Relaxed crystal structures

CsSrBr3 (Imma), relaxed in HSEsol:
{"group": "Imma", "cell": {"a": 8.216, "b": 11.602, "c": 8.388}, "sites": [["Sr", "4a", 0, 0, 0], ["Cs", "4e", 0, 0.25, 0.5138], ["Br", "4e", 0, 0.25, 0.0881], ["Br", "8g", 0.25, 0.9501, 0.25]]}

CsBaBr3 (Cmcm), relaxed in HSEsol:
{"group": "Cmcm", "cell": {"a": 4.718, "b": 15.349, "c": 11.64}, "sites": [["Ba", "4a", 0, 0, 0], ["Cs", "4c", 0, 0.2518, 0.25], ["Br", "4c", 0, 0.9234, 0.25], ["Br", "8f", 0, 0.3651, 0.5547]]}

FrCaBr3 (Pm-3m), relaxed in HSEsol:
{"group": "Pm-3m", "cell": {"a": 5.668}, "sites": [["Fr", "1a", 0, 0, 0], ["Ca", "1b", 0.5, 0.5, 0.5], ["Br", "3c", 0, 0.5, 0.5]]}

CsMgBr3 (P63/mmc), relaxed in HSEsol:
{"group": "P6_3/mmc", "cell": {"a": 7.596, "c": 6.457}, "sites": [["Mg", "2a", 0, 0, 0], ["Cs", "2d", "1/3", "2/3", 0.75], ["Br", "6h", 0.1598, 0.3196, 0.25]]}

CsBaBr3 (R-3), relaxed in HSEsol:
{"group": "R-3", "cell": {"a": 8.441, "c": 23.101}, "sites": [["Cs", "6c", 0, 0, 0.3611], ["Ba", "6c", 0, 0, 0.1544], ["Br", "18f", 0.3072, 0.0401, 0.2442]]}

CsBaBr3 (R3c), relaxed in HSEsol:
{"group": "R3c", "cell": {"a": 8.607, "c": 21.296}, "sites": [["Ba", "6a", 0, 0, 0.003], ["Cs", "6a", 0, 0, 0.28], ["Br", "18b", 0.0824, 0.3541, 0.0751]]}

CsBaBr3 (P21/m), relaxed in HSEsol:
{"group": "P2_1/m", "cell": {"a": 9.541, "b": 4.785, "c": 9.601, "beta": 92.23}, "sites": [["Ba", "2e", 0.1508, 0.25, 0.1743], ["Cs", "2e", 0.3801, 0.75, 0.721], ["Br", "2e", 0.9201, 0.75, 0.1619], ["Br", "2e", 0.3547, 0.75, 0.1026], ["Br", "2e", 0.2955, 0.25, 0.4639]]}

CsBaBr3 (C2/m), relaxed in HSEsol:
{"group": "C2/m", "cell": {"a": 18.783, "b": 4.876, "c": 9.207, "beta": 103}, "sites": [["Ba", "4i", 0.8622, 0, 0.9349], ["Cs", "4i", 0.1315, 0, 0.5609], ["Br", "4i", 0.3185, 0, 0.1369], ["Br", "4i", 0.3236, 0, 0.6969], ["Br", "4i", 0.0014, 0, 0.7866]]}
